Relaxed structures: P63/mcm Ti5Si3(10-10) on Fm-3m Cu(100)

1 cell of Ti5Si3(10-10) on 6 of Cu(100), with [0001] along [011]; the film is strained by +1.8% and −1.1% in the plane and −0.4% along its normal. The learned potential PET-MAD placed the film on the substrate, for up to three pairs of terminations. DFT then relaxed up to 6 Å on each side of the interface, with the rest of the substrate held and the rest of the film rigid, and the same atoms of each slab alone.

The interface (42 Cu, 12 Si and 20 Ti atoms), relaxed in r2SCAN+rVV10:
74
Lattice="5.0479 0 0 0 7.5718 0 0 0 38.4" pbc="T T F"
Cu 0 2.523 7.417
Cu 2.524 2.523 7.417
Cu 0 5.047 7.417
Cu 2.524 5.047 7.417
Cu 0 7.57 7.417
Cu 2.524 7.57 7.417
Cu 1.261 1.261 9.135
Cu 3.785 1.261 9.135
Cu 1.261 3.784 9.135
Cu 3.785 3.784 9.135
Cu 1.261 6.308 9.135
Cu 3.785 6.308 9.135
Cu 0.001 0.001 10.913
Cu 2.525 0.001 10.913
Cu 0.001 2.525 10.913
Cu 2.525 2.525 10.913
Cu 0.001 5.049 10.913
Cu 2.525 5.049 10.913
Cu 1.262 1.262 12.667
Cu 3.786 1.262 12.667
Cu 1.262 3.786 12.667
Cu 3.786 3.786 12.667
Cu 1.262 6.31 12.667
Cu 3.786 6.31 12.667
Cu 2.515 0.001 14.428
Cu 5.039 -0.001 14.428
Cu 0.016 2.517 14.449
Cu 2.532 2.521 14.444
Cu 0.008 5.051 14.444
Cu 2.54 5.054 14.449
Cu 1.255 1.227 16.229
Cu 3.763 1.242 16.206
Cu 1.321 3.791 16.203
Cu 3.845 3.781 16.203
Cu 1.238 6.33 16.206
Cu 3.779 6.345 16.229
Cu 0.09 2.608 17.898
Cu 2.614 4.963 17.898
Cu 2.683 2.384 18.094
Cu 0.159 5.187 18.094
Cu 4.696 0.097 18.182
Cu 2.172 7.474 18.183
Si 0.92 1.442 19.706
Si 3.444 6.129 19.706
Ti 4.458 3.723 20.089
Ti 1.934 3.848 20.089
Ti 3.366 0.998 20.555
Ti 0.842 6.573 20.555
Ti 0.72 1.912 22.183
Si 3.229 2.946 22.197
Si 0.707 4.625 22.197
Ti 3.245 5.659 22.184
Ti 3.236 0.915 23.764
Ti 0.714 6.656 23.763
Ti 1.978 3.783 24.323
Ti 4.502 3.788 24.322
Si 0.713 1.495 24.695
Si 3.24 6.076 24.697
Si 3.238 2.29 26.075
Si 0.713 5.282 26.073
Ti 1.976 0.001 26.447
Ti 4.5 0.001 26.447
Ti 0.712 2.859 26.995
Ti 3.237 4.712 26.995
Si 0.713 0.842 28.585
Ti 3.238 1.89 28.552
Ti 0.713 5.684 28.551
Si 3.238 6.731 28.587
Ti 0.717 2.831 30.211
Ti 3.238 4.743 30.215
Ti 1.971 0.001 30.716
Ti 4.501 0.004 30.718
Si 3.236 2.285 31.076
Si 0.712 5.289 31.075

The strained slab of P63/mcm Ti5Si3(10-10) alone (12 Si and 20 Ti atoms), relaxed in r2SCAN+rVV10:
32
Lattice="5.0479 0 0 0 7.5718 0 0 0 25.6" pbc="T T F"
Si 0.74 1.502 7.1
Si 3.264 6.078 7.104
Ti 2.002 3.789 7.457
Ti 4.526 3.789 7.459
Ti 3.264 0.933 7.992
Ti 0.741 6.652 8.007
Ti 0.739 1.95 9.621
Si 3.262 2.934 9.583
Si 0.742 4.639 9.585
Ti 3.265 5.624 9.624
Ti 3.263 0.918 11.182
Ti 0.741 6.655 11.183
Ti 2.002 3.787 11.728
Ti 4.526 3.786 11.727
Si 0.739 1.496 12.112
Si 3.266 6.077 12.114
Si 3.264 2.291 13.492
Si 0.739 5.284 13.49
Ti 2.002 0.002 13.864
Ti 4.526 0.002 13.864
Ti 0.738 2.861 14.412
Ti 3.263 4.714 14.412
Si 0.739 0.843 16.002
Ti 3.264 1.891 15.969
Ti 0.738 5.686 15.968
Si 3.264 6.732 16.004
Ti 0.743 2.833 17.628
Ti 3.264 4.744 17.632
Ti 1.997 0.002 18.133
Ti 4.527 0.005 18.134
Si 3.262 2.287 18.493
Si 0.738 5.291 18.492

The interface (42 Cu, 12 Si and 20 Ti atoms), relaxed in r2SCAN+rVV10:
74
Lattice="5.0479 0 0 0 7.5718 0 0 0 38.4" pbc="T T F"
Cu 0 2.523 7.476
Cu 2.524 2.523 7.476
Cu 0 5.047 7.476
Cu 2.524 5.047 7.476
Cu 0 7.57 7.476
Cu 2.524 7.57 7.476
Cu 1.261 1.261 9.194
Cu 3.785 1.261 9.194
Cu 1.261 3.784 9.194
Cu 3.785 3.784 9.194
Cu 1.261 6.308 9.194
Cu 3.785 6.308 9.194
Cu 0.001 0.001 10.972
Cu 2.525 0.001 10.972
Cu 0.001 2.525 10.972
Cu 2.525 2.525 10.972
Cu 0.001 5.049 10.972
Cu 2.525 5.049 10.972
Cu 1.262 1.262 12.726
Cu 3.786 1.262 12.726
Cu 1.262 3.786 12.726
Cu 3.786 3.786 12.726
Cu 1.262 6.31 12.726
Cu 3.786 6.31 12.726
Cu 0.009 0.013 14.491
Cu 2.525 0.022 14.495
Cu 0.001 2.501 14.495
Cu 2.532 2.51 14.491
Cu 2.474 5.049 14.528
Cu 4.998 5.046 14.528
Cu 1.161 3.705 16.248
Cu 3.685 6.389 16.247
Cu 3.95 1.243 16.341
Cu 1.427 1.279 16.342
Cu 3.703 3.701 16.269
Cu 1.18 6.392 16.269
Cu 2.263 4.973 17.867
Cu 4.787 5.119 17.866
Cu 0.243 0.207 18.133
Cu 2.768 2.314 18.134
Cu 0.297 2.809 18.441
Cu 2.82 7.283 18.438
Ti 3.045 4.074 19.989
Ti 0.521 6.016 19.988
Ti 1.662 1.236 20.327
Ti 4.186 1.283 20.328
Si 0.486 3.533 20.76
Si 3.009 6.558 20.759
Si 2.918 2.718 22.154
Si 0.395 7.373 22.154
Ti 4.227 5.028 22.481
Ti 1.703 5.063 22.482
Ti 2.934 0.334 23.084
Ti 0.409 2.185 23.084
Ti 2.953 3.182 24.647
Si 0.434 4.217 24.644
Si 2.959 5.874 24.643
Ti 0.43 6.908 24.647
Ti 2.959 0.333 26.241
Ti 0.43 2.187 26.246
Ti 1.695 5.046 26.779
Ti 4.218 5.047 26.779
Si 2.956 2.758 27.157
Si 0.435 7.332 27.159
Si 0.432 3.563 28.535
Si 2.955 6.529 28.533
Ti 1.695 1.261 28.903
Ti 4.218 1.26 28.9
Ti 2.956 4.097 29.468
Ti 0.432 5.995 29.468
Si 0.426 0.416 31.039
Si 2.959 2.11 31.038
Ti 0.432 3.039 30.959
Ti 2.951 7.059 30.958

The strained slab of P63/mcm Ti5Si3(10-10) alone (12 Si and 20 Ti atoms), relaxed in r2SCAN+rVV10:
32
Lattice="5.0479 0 0 0 7.5718 0 0 0 25.6" pbc="T T F"
Ti 2.917 4.024 7.274
Ti 0.395 6.057 7.275
Ti 1.656 1.256 7.708
Ti 4.18 1.255 7.709
Si 0.393 3.545 7.911
Si 2.918 6.537 7.907
Si 2.918 2.724 9.458
Si 0.395 7.358 9.458
Ti 1.656 5.041 9.731
Ti 4.18 5.042 9.731
Ti 2.918 0.307 10.328
Ti 0.394 2.204 10.331
Ti 2.918 3.192 11.921
Si 0.394 4.22 11.91
Si 2.918 5.864 11.909
Ti 0.394 6.893 11.922
Ti 2.92 0.33 13.508
Ti 0.392 2.184 13.512
Ti 1.657 5.043 14.045
Ti 4.179 5.044 14.045
Si 2.917 2.755 14.424
Si 0.397 7.329 14.425
Si 0.394 3.56 15.801
Si 2.917 6.526 15.8
Ti 1.656 1.258 16.17
Ti 4.179 1.257 16.166
Ti 2.918 4.094 16.734
Ti 0.393 5.992 16.735
Ti 0.394 3.036 18.226
Ti 2.912 7.056 18.225
Si 0.388 0.413 18.305
Si 2.921 2.107 18.305

The interface (42 Cu, 12 Si and 20 Ti atoms), relaxed in r2SCAN+rVV10:
74
Lattice="5.0479 0 0 0 7.5718 0 0 0 38.4" pbc="T T F"
Cu 0 2.523 7.564
Cu 2.524 2.523 7.564
Cu 0 5.047 7.564
Cu 2.524 5.047 7.564
Cu 0 7.57 7.564
Cu 2.524 7.57 7.564
Cu 1.261 1.261 9.282
Cu 3.785 1.261 9.282
Cu 1.261 3.784 9.282
Cu 3.785 3.784 9.282
Cu 1.261 6.308 9.282
Cu 3.785 6.308 9.282
Cu 0.001 0.001 11.06
Cu 2.525 0.001 11.06
Cu 0.001 2.525 11.06
Cu 2.525 2.525 11.06
Cu 0.001 5.049 11.06
Cu 2.525 5.049 11.06
Cu 1.262 1.262 12.814
Cu 3.786 1.262 12.814
Cu 1.262 3.786 12.814
Cu 3.786 3.786 12.814
Cu 1.262 6.31 12.814
Cu 3.786 6.31 12.814
Cu 0 0.002 14.604
Cu 2.524 0.002 14.604
Cu 0.005 2.528 14.578
Cu 2.52 2.528 14.578
Cu 2.529 5.052 14.578
Cu 5.043 5.052 14.578
Cu 1.262 1.278 16.346
Cu 1.262 3.816 16.344
Cu 3.786 3.775 16.345
Cu 3.786 1.293 16.376
Cu 1.262 6.289 16.384
Cu 3.786 6.304 16.353
Cu 0.001 0.013 18.104
Cu 2.524 0.012 18.104
Cu 0.041 2.6 18.148
Cu 2.483 2.599 18.148
Cu 2.567 4.989 18.166
Cu 5.007 4.989 18.165
Si 1.262 1.076 19.807
Si 3.786 6.545 19.812
Ti 3.786 1.688 20.066
Ti 1.262 5.939 20.067
Ti 1.262 2.928 21.482
Ti 3.786 4.703 21.487
Ti 0.001 0.03 21.994
Ti 2.524 0.03 21.994
Si 3.786 2.32 22.462
Si 1.262 5.312 22.463
Si 1.262 1.524 23.777
Si 3.787 6.11 23.779
Ti 0 3.817 24.183
Ti 2.525 3.817 24.183
Ti 3.786 0.953 24.74
Ti 1.263 6.682 24.741
Ti 1.26 1.935 26.311
Si 3.785 2.995 26.312
Si 1.263 4.639 26.311
Ti 3.789 5.699 26.312
Ti 3.786 0.971 27.886
Ti 1.263 6.658 27.889
Ti 0.001 3.816 28.481
Ti 2.525 3.818 28.48
Si 1.264 1.496 28.772
Si 3.789 6.137 28.772
Si 3.786 2.33 30.302
Si 1.264 5.301 30.309
Ti 0.001 0.031 30.526
Ti 2.524 0.031 30.524
Ti 1.261 2.813 30.95
Ti 3.788 4.82 30.949

The strained slab of P63/mcm Ti5Si3(10-10) alone (12 Si and 20 Ti atoms), relaxed in r2SCAN+rVV10:
32
Lattice="5.0479 0 0 0 7.5718 0 0 0 25.6" pbc="T T F"
Si 1.279 0.862 7.253
Ti 3.796 1.888 7.342
Ti 1.251 5.793 7.342
Si 3.768 6.819 7.252
Ti 1.263 2.885 8.838
Ti 3.784 4.795 8.838
Ti 0 0.055 9.39
Ti 2.523 0.054 9.402
Si 3.787 2.362 9.784
Si 1.26 5.319 9.784
Si 1.259 1.548 11.152
Si 3.788 6.133 11.152
Ti 0 3.84 11.533
Ti 2.524 3.84 11.532
Ti 3.785 0.978 12.091
Ti 1.262 6.703 12.091
Ti 1.259 1.958 13.67
Si 3.784 3.018 13.67
Si 1.263 4.662 13.669
Ti 3.788 5.722 13.67
Ti 3.785 0.994 15.244
Ti 1.262 6.681 15.248
Ti 0.001 3.839 15.839
Ti 2.524 3.841 15.838
Si 1.263 1.519 16.13
Si 3.788 6.16 16.13
Si 3.785 2.353 17.66
Si 1.263 5.324 17.668
Ti 0 0.054 17.884
Ti 2.523 0.054 17.882
Ti 1.26 2.836 18.308
Ti 3.787 4.843 18.308
